Relaxed structures from a DFT study of O on P's site next to Si on Ga's site in GaP (F-43m)

They can include metastable forms and reference structures, such as a clean host or a free molecule. Learned potentials proposed many of the starting structures, and made any amorphous part.

A periodic cell (Ga127OP127Si, charge +2), relaxed in HSE06:
256
Lattice="-10.93 10.93 10.93 10.93 -10.93 10.93 10.93 10.93 -10.93" pbc="T T T"
Ga 8.198 10.924 -8.194
P 6.822 6.82 -6.815
P 9.561 9.557 -6.829
P 6.838 12.301 -6.839
Ga 10.918 5.457 -5.458
Ga 16.391 5.463 -5.462
Ga 8.194 8.19 -5.462
Ga 13.656 8.2 -5.473
Ga 5.468 10.944 -5.468
Ga 10.926 10.924 -5.466
P 12.293 4.098 -4.096
P 17.76 4.097 -4.095
P 9.547 6.82 -4.09
P 4.126 6.868 -4.12
P 6.835 9.572 -4.103
P 12.293 9.561 -4.102
P 4.103 17.75 -4.103
P 6.69 4.074 -3.958
Ga 16.392 2.732 -2.728
Ga 8.192 5.434 -2.734
Ga 13.662 5.468 -2.737
Ga 10.928 8.19 -2.734
Ga 5.453 8.254 -2.721
Ga 8.2 10.944 -2.736
Ga 5.476 13.672 -2.744
Ga 2.734 16.389 -2.734
Ga 5.269 2.676 -2.537
P 9.57 4.098 -1.365
P 15.028 4.103 -1.368
P 12.298 6.833 -1.367
P 6.852 6.868 -1.394
P 4.099 9.609 -1.368
P 9.574 9.578 -1.375
P 6.838 12.308 -1.37
P 4.1 15.025 -1.368
P 1.363 17.748 -1.364
P 1.424 1.383 -1.332
P 6.809 1.361 -1.331
P 1.352 6.869 -1.347
O 3.956 3.395 -1.224
Si 2.915 2.68 -0.184
Ga 0.009 -0.009 0.027
Ga 8.224 2.72 -0.014
Ga 13.663 2.732 -0.007
Ga 19.116 2.727 0.002
Ga 0.022 5.42 -0.024
Ga 10.94 5.468 0
Ga 8.23 8.239 0.02
Ga 2.746 8.257 -0.014
Ga -0.005 10.946 0.003
Ga 5.474 10.964 0.01
Ga 2.724 13.672 0.007
Ga -0.006 16.387 0.007
Ga 5.466 16.389 -0.002
Ga 2.732 19.105 0
Ga 5.727 5.722 0.254
P 1.54 4.01 1.192
P 4.064 1.383 1.308
P 17.764 -1.369 1.369
P 9.565 1.361 1.367
P 15.03 1.369 1.361
P 6.86 4.072 1.388
P 12.299 4.099 1.363
P -1.329 6.803 1.352
P 9.571 6.837 1.367
P 4.079 6.869 1.379
P 1.364 9.573 1.368
P 6.836 9.584 1.37
P -1.376 12.3 1.376
P 4.097 12.309 1.375
P 1.347 15.023 1.385
P 4.096 17.748 1.369
P -1.373 17.752 1.374
P 1.364 20.472 1.367
Ga 2.704 -0.009 2.723
Ga 8.193 -0.004 2.726
Ga 13.658 0.008 2.722
Ga 0.068 2.704 2.664
Ga 5.436 2.736 2.734
Ga 10.935 2.735 2.726
Ga 16.394 2.733 2.727
Ga 2.756 5.42 2.709
Ga -2.718 5.457 2.722
Ga 13.666 5.466 2.73
Ga 0.005 8.19 2.726
Ga 10.94 8.205 2.739
Ga -2.734 10.929 2.742
Ga 2.729 10.945 2.737
Ga 8.209 10.945 2.744
Ga 5.47 13.67 2.743
Ga -2.74 16.387 2.744
Ga 2.725 16.387 2.738
Ga -0.009 19.111 2.741
Ga 8.23 5.486 2.764
Ga 5.486 8.241 2.765
Ga -0.031 13.665 2.763
P -1.308 4.088 4.04
P 6.829 -4.104 4.102
P 12.295 -4.093 4.091
P 4.095 -1.358 4.08
P 9.56 -1.363 4.095
P 15.037 -1.352 4.088
P 1.375 1.364 4.094
P 6.814 1.364 4.077
P 12.296 1.371 4.094
P 4.101 4.095 4.107
P 9.571 4.093 4.104
P 15.032 4.1 4.093
P -4.086 6.825 4.09
P 1.38 6.802 4.061
P 6.833 6.838 4.105
P 12.298 6.83 4.099
P -1.363 9.556 4.094
P 4.092 9.578 4.108
P 9.567 9.567 4.102
P -4.11 12.298 4.115
P 1.356 12.299 4.107
P 6.839 12.302 4.11
P -1.417 15.019 4.149
P 4.096 15.028 4.104
P 1.358 17.752 4.105
Ga 13.642 -2.69 5.432
Ga -2.7 2.733 5.432
Ga 0.01 5.457 5.45
Ga 8.186 -2.724 5.457
Ga 5.455 0 5.46
Ga 10.918 0.015 5.453
Ga 2.73 2.726 5.475
Ga 8.181 2.735 5.456
Ga 13.662 2.74 5.457
Ga -5.455 5.46 5.456
Ga 5.468 5.472 5.476
Ga 10.935 5.469 5.47
Ga -2.729 8.192 5.461
Ga 2.732 8.183 5.453
Ga 8.205 8.206 5.475
Ga -5.464 10.93 5.48
Ga -0.01 10.929 5.466
Ga 5.471 10.939 5.476
Ga -2.809 13.662 5.541
Ga 2.73 13.663 5.469
Ga -5.464 16.364 5.47
P 4.097 -4.093 6.826
P 9.556 -4.092 6.829
P 6.825 -1.362 6.826
P 12.292 -1.346 6.826
P -1.359 1.371 6.823
P 4.097 1.362 6.832
P 9.552 1.372 6.823
P 15.032 1.378 6.824
P -4.076 4.095 6.808
P 1.369 4.1 6.829
P 6.826 4.097 6.832
P 12.296 4.097 6.83
P -1.358 6.825 6.817
P 4.098 6.834 6.831
P 9.56 6.826 6.833
P 12.285 9.546 6.835
P -4.101 9.557 6.833
P 1.362 9.555 6.82
P 6.836 9.568 6.836
P -1.383 12.298 6.842
P 4.097 12.297 6.835
Ga 13.407 -5.207 7.935
Ga 10.927 -8.195 8.226
Ga 8.186 -5.458 8.193
Ga 5.462 -2.73 8.195
Ga 10.897 -2.689 8.176
Ga 2.73 -0.005 8.199
Ga 8.186 0.009 8.191
Ga 13.652 0.034 8.188
Ga 0.004 2.733 8.197
Ga 5.46 2.732 8.2
Ga 10.919 2.74 8.192
Ga -2.724 5.46 8.187
Ga 2.732 5.467 8.199
Ga 8.194 5.463 8.2
Ga -5.46 8.179 8.192
Ga -0.005 8.197 8.191
Ga 5.467 8.2 8.2
Ga 10.926 8.181 8.205
Ga -2.748 10.93 8.196
Ga 2.732 10.921 8.19
Ga 8.202 10.93 8.206
Ga 0.004 13.655 8.195
P 9.555 -6.834 9.56
P 6.831 -4.096 9.564
P 4.1 -1.367 9.564
P 9.554 -1.352 9.57
P 1.371 1.369 9.562
P 6.827 1.368 9.565
P 12.287 1.379 9.565
P -1.361 4.1 9.56
P 4.1 4.103 9.564
P 9.558 4.098 9.566
P -4.095 6.82 9.559
P 1.363 6.835 9.561
P 6.836 6.837 9.565
P -6.831 9.542 9.563
P -1.377 9.566 9.561
P 4.098 9.563 9.562
P 9.582 9.572 9.566
P 1.367 12.291 9.559
P 6.83 12.292 9.565
Ga 5.463 -5.463 10.93
Ga 2.736 -2.732 10.93
Ga 8.209 -2.747 10.93
Ga 0.01 0.008 10.934
Ga 5.471 -0.008 10.93
Ga -2.725 2.74 10.93
Ga 2.739 2.732 10.929
Ga 8.193 2.733 10.932
Ga 0.002 5.466 10.926
Ga 5.469 5.468 10.93
Ga -2.735 8.19 10.923
Ga 2.731 8.198 10.926
Ga 8.205 8.199 10.936
Ga -5.459 10.888 10.933
Ga 0 10.926 10.922
Ga 5.463 10.925 10.932
P 9.568 -9.566 12.287
P 6.833 -6.83 12.293
P 4.101 -4.095 12.299
P 1.37 -1.365 12.296
P 6.842 -1.374 12.3
P -1.362 1.371 12.295
P 4.103 1.361 12.295
P -4.098 4.097 12.296
P 1.369 4.099 12.293
P 6.828 4.098 12.299
P -1.367 6.83 12.294
P 4.099 6.833 12.294
P -4.103 9.546 12.306
P 1.365 9.565 12.292
Ga 5.471 -2.733 13.667
Ga 2.74 -0.004 13.662
Ga 0.006 2.735 13.657
Ga 5.467 2.726 13.658
Ga -2.738 5.469 13.657
Ga 2.732 5.468 13.652
Ga -5.473 8.181 13.666
Ga -0.007 8.205 13.652
Ga 5.465 8.19 13.664
P 4.101 -1.364 15.039
P 1.365 1.361 15.026
P -1.372 4.093 15.021
P 4.097 4.098 15.022
Ga 2.739 -2.74 16.397
Ga 0.006 -0.004 16.399
Ga -2.725 2.735 16.41
Ga 2.746 2.719 16.368
Ga -0.033 5.486 16.362
P 1.344 4.072 17.732
P -1.346 1.364 17.778
P 4.063 1.361 17.783
Ga 2.729 -0.042 19.121

A periodic cell (Ga127OP127Si), relaxed in r2SCAN:
256
Lattice="-10.9039 10.9039 10.9039 10.9039 -10.9039 10.9039 10.9039 10.9039 -10.9039" pbc="T T T"
P 9.535 9.541 -6.822
P 6.816 12.265 -6.794
Ga 8.176 8.177 -5.456
Ga 10.903 10.902 -5.456
Ga 13.629 8.157 -5.447
Ga 5.469 10.901 -5.418
P 17.685 4.073 -4.075
P 4.098 6.794 -4.07
P 9.55 6.809 -4.1
P 14.96 6.759 -4.074
P 6.835 9.531 -4.07
P 12.267 9.532 -4.095
P 4.097 12.269 -4.07
Ga 8.266 5.363 -2.754
Ga 16.294 2.732 -2.694
Ga 2.73 5.432 -2.717
Ga 13.62 5.367 -2.681
Ga 5.494 8.135 -2.72
Ga 10.916 8.164 -2.727
Ga 2.738 10.891 -2.718
Ga 8.198 10.899 -2.717
Ga 5.465 13.639 -2.719
Ga 2.739 16.372 -2.72
P 9.733 3.896 -1.479
P 1.363 1.362 -1.364
P 17.689 1.363 -1.362
P 4.102 4.072 -1.36
P 6.885 6.744 -1.377
P 1.362 6.799 -1.363
P 12.269 6.787 -1.367
P 4.116 9.513 -1.368
P 9.557 9.527 -1.36
P 1.364 12.265 -1.365
P 6.83 12.268 -1.363
P 4.117 15.02 -1.36
P 1.365 17.735 -1.366
P 14.788 3.874 -1.277
Ga 5.471 0.005 0.004
Ga 16.303 0.02 0.006
Ga 2.73 2.716 0.003
Ga 8.254 2.678 -0.016
Ga 19.061 2.717 0.001
Ga 16.236 5.33 -0.011
Ga 5.482 5.428 -0.006
Ga 10.951 5.375 -0.016
Ga 8.202 8.147 -0.006
Ga 2.737 8.16 -0.011
Ga 13.624 8.158 0.004
Ga 5.469 10.892 -0.011
Ga 2.739 13.64 -0.016
Ga 11.307 0.369 0.112
Ga 13.258 2.32 0.11
P 6.869 4.067 1.334
P 4.107 6.798 1.347
P 9.562 6.76 1.334
P 1.364 9.529 1.34
P 6.832 9.522 1.347
P 4.1 12.265 1.34
P 1.364 15.003 1.337
P 1.365 -1.355 1.358
P 12.29 -1.351 1.428
P 17.69 -1.351 1.354
P 6.843 -1.346 1.365
P 14.98 1.339 1.427
P 4.1 1.36 1.367
P 9.579 1.373 1.411
P 20.436 1.366 1.367
P 12.256 4.05 1.411
P 1.362 4.081 1.359
P 17.691 4.071 1.366
P 14.975 6.786 1.365
P 12.269 9.529 1.367
Ga 5.47 -2.718 2.72
Ga 16.35 -2.721 2.732
Ga 2.731 -0.003 2.731
Ga 8.198 0.004 2.742
Ga 19.064 0.003 2.724
Ga -0.005 2.728 2.73
Ga 5.482 2.722 2.716
Ga 16.344 2.72 2.75
Ga 2.733 5.444 2.713
Ga 8.186 5.443 2.73
Ga 13.624 5.431 2.742
Ga 10.907 8.147 2.715
Ga -0.006 8.168 2.699
Ga 5.459 8.17 2.71
Ga 2.731 10.898 2.69
Ga 8.185 10.896 2.713
Ga -0.003 13.632 2.686
Ga 5.461 13.635 2.699
Ga 2.732 16.37 2.691
Ga -0.007 19.091 2.711
Ga 10.909 -2.715 2.75
Ga 13.668 -0.039 2.804
Ga 10.871 2.758 2.8
P -1.382 9.535 4.049
P 1.362 12.267 4.041
P -1.373 15.002 4.04
P 4.095 15.011 4.049
P 6.815 -4.089 4.092
P 12.268 -4.091 4.11
P 4.092 -1.375 4.094
P 9.541 -1.364 4.115
P 1.364 1.363 4.088
P 6.82 1.361 4.104
P 12.268 1.361 4.116
P -1.367 4.097 4.093
P 4.104 4.09 4.077
P 9.519 4.11 4.148
P 14.993 4.088 4.115
P -4.09 6.814 4.092
P 1.361 6.812 4.067
P 6.815 6.814 4.082
P 12.268 6.809 4.104
P 4.09 9.54 4.061
P 9.539 9.525 4.077
P 6.817 12.268 4.067
P 1.365 17.722 4.064
P 15.019 -1.389 4.153
Ga 2.732 2.73 5.444
Ga -2.721 8.18 5.449
Ga 2.724 8.179 5.421
Ga -0.009 10.895 5.381
Ga 5.45 10.905 5.421
Ga 10.899 10.897 5.444
Ga 2.734 13.639 5.381
Ga -2.748 13.661 5.397
Ga 5.449 16.35 5.449
Ga -0.032 16.378 5.396
Ga 10.899 -5.458 5.461
Ga 8.173 -2.731 5.464
Ga 13.632 -2.743 5.486
Ga 5.449 -0.006 5.458
Ga 10.906 0.002 5.474
Ga -2.721 2.73 5.461
Ga 8.16 2.73 5.485
Ga 13.627 2.723 5.474
Ga -5.448 5.456 5.464
Ga -0.001 5.469 5.455
Ga 5.446 5.465 5.454
Ga 10.899 5.469 5.485
Ga 8.164 8.183 5.454
Ga -5.432 10.904 5.457
Ga 8.16 13.63 5.455
P -1.359 12.302 6.748
P 1.327 14.989 6.747
P 9.527 -4.103 6.826
P 6.794 -1.385 6.827
P 12.264 -1.372 6.834
P -1.354 1.363 6.818
P 4.083 1.362 6.815
P 9.53 1.359 6.834
P -4.076 4.102 6.826
P 1.366 4.098 6.807
P 6.793 4.102 6.831
P 12.27 4.099 6.834
P -6.794 6.835 6.827
P -1.348 6.848 6.829
P 4.072 6.837 6.81
P 9.527 6.836 6.831
P 1.326 9.537 6.754
P -4.034 9.573 6.83
P 6.792 9.557 6.81
P -6.807 12.266 6.809
P 4.093 12.303 6.754
P 9.532 12.263 6.807
P -4.084 14.983 6.804
Ga 2.562 11.068 8.012
Si 0.153 13.477 7.955
Ga 8.152 -5.468 8.182
Ga 5.427 -2.765 8.182
Ga 10.894 -2.74 8.185
Ga 2.721 -0.005 8.175
Ga 8.161 -0.014 8.184
Ga 0.007 2.733 8.176
Ga 5.433 2.732 8.185
Ga 10.894 2.735 8.185
Ga -2.711 5.477 8.182
Ga 2.712 5.472 8.177
Ga 8.138 5.491 8.185
Ga -5.414 8.203 8.182
Ga -0.007 8.239 8.21
Ga 10.897 8.196 8.185
Ga 5.359 8.27 8.18
Ga -8.174 10.908 8.175
Ga -2.642 10.913 8.223
Ga 8.157 10.917 8.177
Ga -5.439 13.617 8.177
O 1.231 12.4 8.493
P 9.527 -6.828 9.539
P 4.074 -1.38 9.537
P 9.513 -1.392 9.544
P 1.364 1.362 9.54
P 6.798 1.361 9.538
P -1.35 4.102 9.539
P 4.072 4.102 9.541
P 9.517 4.112 9.534
P 1.362 6.844 9.542
P 6.754 6.876 9.53
P -6.799 9.555 9.537
P 9.527 9.558 9.541
P 3.936 9.694 9.505
P -4.062 12.264 9.537
P 6.742 -4.164 9.554
P -4.015 6.887 9.554
P -1.15 9.745 9.628
Ga 10.897 -10.896 10.906
Ga 10.896 -5.467 10.898
Ga 8.132 -2.772 10.893
Ga 0.009 -0.005 10.907
Ga 5.435 -0.009 10.894
Ga 10.893 -0.014 10.888
Ga -2.711 2.733 10.898
Ga 2.717 2.732 10.906
Ga 8.163 2.733 10.889
Ga -5.406 5.497 10.893
Ga 0.008 5.472 10.905
Ga 5.431 5.476 10.896
Ga 10.896 5.466 10.889
Ga -8.17 8.194 10.894
Ga 2.705 8.23 10.91
Ga 8.153 8.198 10.896
Ga -2.605 8.297 10.893
P 9.53 1.361 12.241
P 6.798 4.1 12.247
P 9.529 6.831 12.247
P 9.525 -4.105 12.255
P 6.794 -1.379 12.251
P -1.356 1.363 12.263
P 4.08 1.36 12.262
P -4.073 4.104 12.255
P 1.359 4.098 12.271
P -6.8 6.835 12.251
P -1.346 6.841 12.27
P 4.076 6.843 12.258
Ga 8.16 -5.461 13.623
Ga 5.443 -2.745 13.623
Ga 2.729 -0.006 13.635
Ga 8.163 -0.007 13.595
Ga -0.003 2.73 13.634
Ga 5.442 2.732 13.615
Ga -2.718 5.469 13.623
Ga 2.722 5.469 13.628
Ga 8.163 5.466 13.599
P 4.1 -1.367 14.998
P 1.362 1.361 14.992
P 6.811 1.36 14.968
P -1.372 4.092 14.997
P 4.088 4.094 14.986
P 6.815 6.814 14.988
Ga 2.731 -2.724 16.362
Ga 2.727 2.726 16.352
Ga 5.452 5.453 16.352
P 1.363 -1.358 17.719
P 1.362 4.079 17.722
Ga -0.007 2.718 19.08

A periodic cell (Ga127OP127Si), relaxed in HSE06:
256
Lattice="-10.93 10.93 10.93 10.93 -10.93 10.93 10.93 10.93 -10.93" pbc="T T T"
Ga 10.94 10.917 -10.917
P 12.293 9.536 -9.536
Ga 10.938 8.154 -8.154
Ga 8.234 10.927 -8.18
P 12.284 6.759 -6.759
P 9.585 9.553 -6.81
P 6.855 12.295 -6.829
Ga 16.4 5.456 -5.455
Ga 8.195 8.196 -5.467
Ga 10.902 5.375 -5.375
Ga 13.658 8.166 -5.44
P 6.783 4.108 -4.108
P 9.554 6.826 -4.088
P 15 6.775 -4.076
P 12.302 9.55 -4.082
P 6.826 9.565 -4.104
P 12.176 3.902 -3.902
Ga 16.471 2.766 -2.766
Ga 8.144 5.486 -2.764
Ga 5.426 2.735 -2.735
Ga 13.646 5.386 -2.684
Ga 5.452 8.206 -2.739
Ga 10.931 8.184 -2.719
Ga 8.195 10.928 -2.733
Ga 5.471 13.665 -2.737
Si 10.706 2.581 -2.581
O 11.246 1.506 -1.506
P 1.366 1.364 -1.364
P 6.784 1.367 -1.367
P 17.79 1.365 -1.365
P 4.074 4.109 -1.365
P 9.499 4.092 -1.404
P 15.081 4.062 -1.377
P 1.365 6.847 -1.364
P 6.809 6.833 -1.363
P 12.294 6.803 -1.363
P 4.096 9.572 -1.363
P 9.56 9.555 -1.366
P 1.368 12.295 -1.366
P 6.832 12.297 -1.364
P 4.097 15.021 -1.366
P 1.368 17.745 -1.367
Ga 13.785 2.326 -0.373
Ga 10.763 0.174 -0.174
Ga 5.431 -0.006 0.006
Ga 16.475 -0.04 0.04
Ga 2.718 2.743 0.014
Ga 8.128 2.742 0.008
Ga 10.978 5.378 -0.009
Ga 0.008 5.482 0.014
Ga 5.431 5.48 0.006
Ga 2.725 8.214 0.008
Ga 8.205 8.176 0
Ga 13.668 8.177 -0.006
Ga 0 10.935 0.005
Ga 5.472 10.927 0.006
Ga 10.93 10.925 -0.005
Ga 2.738 13.653 0.005
Ga 0.011 16.374 0.005
Ga 5.454 16.388 0.008
Ga 2.723 19.109 0.012
P 12.258 -1.209 1.209
P 12.388 3.884 1.161
P 9.581 6.775 1.333
P 15.033 6.802 1.35
P 6.805 -1.367 1.367
P 17.829 -1.393 1.393
P 15.097 1.341 1.356
P -1.345 1.368 1.375
P 4.077 1.365 1.378
P 9.504 1.405 1.369
P 1.371 4.127 1.395
P 6.793 4.118 1.372
P -1.352 6.852 1.388
P 4.085 6.852 1.382
P 12.294 9.547 1.352
P 1.364 9.578 1.383
P 6.838 9.552 1.37
P -1.37 12.296 1.375
P 4.105 12.293 1.378
P 1.372 15.012 1.38
P 6.821 15.03 1.382
P -1.345 17.74 1.377
P 4.085 17.744 1.385
Ga 10.935 -2.638 2.638
Ga 13.653 5.343 2.612
Ga 5.451 -2.74 2.74
Ga 16.402 -2.727 2.727
Ga 8.169 0.002 2.73
Ga 13.668 0.02 2.678
Ga 0.009 2.742 2.747
Ga 5.44 2.738 2.742
Ga 10.965 2.74 2.669
Ga 16.422 2.727 2.722
Ga -2.718 5.469 2.737
Ga 8.197 5.459 2.73
Ga 10.937 8.158 2.707
Ga 8.206 10.924 2.73
Ga 0.001 13.649 2.746
Ga -2.735 16.397 2.733
Ga 2.723 -0.012 2.751
Ga 2.723 5.511 2.779
Ga 0.007 8.223 2.772
Ga 5.461 8.206 2.751
Ga -2.725 10.93 2.754
Ga 2.738 10.936 2.753
Ga 5.456 13.659 2.763
Ga 2.728 16.37 2.764
P 12.286 -4.037 4.037
P 12.313 6.757 4.026
P 6.826 -4.1 4.1
P 17.757 -4.099 4.099
P 4.085 -1.385 4.116
P 15.021 -1.353 4.069
P 9.56 -1.349 4.076
P 1.368 1.367 4.115
P 6.812 1.368 4.1
P 12.299 1.367 4.068
P -1.352 4.113 4.113
P 4.089 4.113 4.115
P 9.58 4.083 4.065
P 15.034 4.081 4.072
P -4.094 6.831 4.099
P 6.836 6.831 4.099
P 9.578 9.542 4.078
P 4.103 9.58 4.128
P 1.364 12.293 4.127
P 6.849 12.295 4.104
P -1.376 15.018 4.104
P 1.383 6.904 4.173
P -1.349 9.597 4.155
P 4.07 15.006 4.155
Ga 10.939 -5.425 5.425
Ga 13.657 -2.712 5.44
Ga 10.931 0.014 5.444
Ga 16.394 0.004 5.447
Ga 8.203 2.732 5.447
Ga 13.666 2.724 5.444
Ga 10.936 5.449 5.439
Ga 16.391 5.456 5.448
Ga 13.653 8.151 5.419
Ga 10.938 10.916 5.448
Ga -2.786 13.694 5.445
Ga 16.365 -5.45 5.45
Ga 8.201 -2.726 5.452
Ga 0.011 -0.005 5.486
Ga 5.454 -0.008 5.472
Ga -2.721 2.737 5.471
Ga 2.729 2.74 5.48
Ga 0.006 5.491 5.481
Ga 5.461 5.482 5.474
Ga -2.733 8.2 5.471
Ga 8.212 8.193 5.461
Ga 5.484 10.934 5.484
Ga 2.716 13.614 5.544
Ga 2.723 8.318 5.587
Ga 0.048 10.939 5.552
P 6.894 -6.809 6.809
P 12.291 -6.808 6.808
P 9.582 -4.077 6.818
P 15.01 -4.082 6.82
P 6.821 -1.382 6.83
P 12.298 -1.349 6.818
P -1.361 1.366 6.841
P 4.097 1.366 6.839
P 9.558 1.362 6.822
P 15.035 1.37 6.822
P -4.093 4.107 6.828
P 1.367 4.113 6.845
P 6.837 4.102 6.822
P 12.297 4.085 6.817
P 9.578 6.817 6.817
P 15.019 6.815 6.816
P -1.35 6.865 6.847
P 4.104 6.858 6.849
P 12.301 9.535 6.803
P -4.137 9.558 6.812
P 6.86 9.563 6.832
P -1.43 12.334 6.839
P 4.151 12.307 6.868
P 1.458 9.769 7.046
Ga 10.939 -8.188 8.188
Ga 13.649 -5.45 8.19
Ga 8.233 -5.447 8.194
Ga 5.456 -2.763 8.201
Ga 10.939 -2.713 8.191
Ga 2.738 -0.005 8.207
Ga 8.192 -0.006 8.193
Ga 13.667 0.008 8.191
Ga 0.001 2.74 8.206
Ga 5.471 2.737 8.195
Ga 10.931 2.724 8.19
Ga 13.659 5.45 8.19
Ga -2.727 5.483 8.198
Ga 2.736 5.486 8.206
Ga 8.209 5.459 8.193
Ga -5.49 8.188 8.192
Ga 5.492 8.208 8.203
Ga 10.939 8.183 8.188
Ga 0.035 8.261 8.19
Ga -2.802 10.922 8.188
Ga 8.221 10.933 8.2
Ga 2.854 11.302 8.604
P -1.426 9.561 9.525
P 9.585 -6.821 9.568
P 6.849 -4.104 9.565
P 4.105 -1.378 9.567
P 9.566 -1.36 9.564
P 1.368 1.366 9.565
P 6.832 1.364 9.563
P -1.372 4.108 9.568
P 4.105 4.108 9.56
P 9.569 4.089 9.564
P -4.118 6.83 9.562
P 6.855 6.829 9.565
P 1.369 6.862 9.563
P -6.853 9.552 9.565
P 4.167 9.574 9.589
P 9.585 9.555 9.562
Ga 8.222 -8.2 10.927
Ga 5.484 -5.484 10.926
Ga 8.206 -2.729 10.936
Ga 5.472 -0.006 10.933
Ga -2.738 2.737 10.936
Ga 2.737 2.739 10.922
Ga 8.195 2.733 10.932
Ga 0.001 5.486 10.916
Ga 5.464 5.483 10.926
Ga -2.761 8.2 10.928
Ga 8.234 8.18 10.933
Ga 2.738 8.252 10.91
P 6.86 -6.832 12.297
P 6.838 -1.37 12.308
P -1.364 1.366 12.29
P 4.096 1.363 12.288
P 1.368 4.112 12.279
P 6.826 4.104 12.295
P -1.37 6.854 12.279
P 4.091 6.861 12.283
Ga 2.725 -0.008 13.646
Ga 0.009 2.739 13.643
Ga 2.727 5.49 13.642
Ga 5.461 -2.751 13.654
Ga 5.452 2.739 13.653
Ga -2.729 5.478 13.656
P 4.085 -1.382 15.008
P 1.365 1.364 15.013
P 6.809 1.363 15.027
P -1.348 4.112 15.007
P 4.08 4.11 15.012
Ga 5.431 -0.006 16.38
Ga -2.697 2.736 16.377
Ga 2.719 2.74 16.38
P -1.345 1.362 17.751
P 4.074 1.365 17.751
Ga 2.718 -0.014 19.117
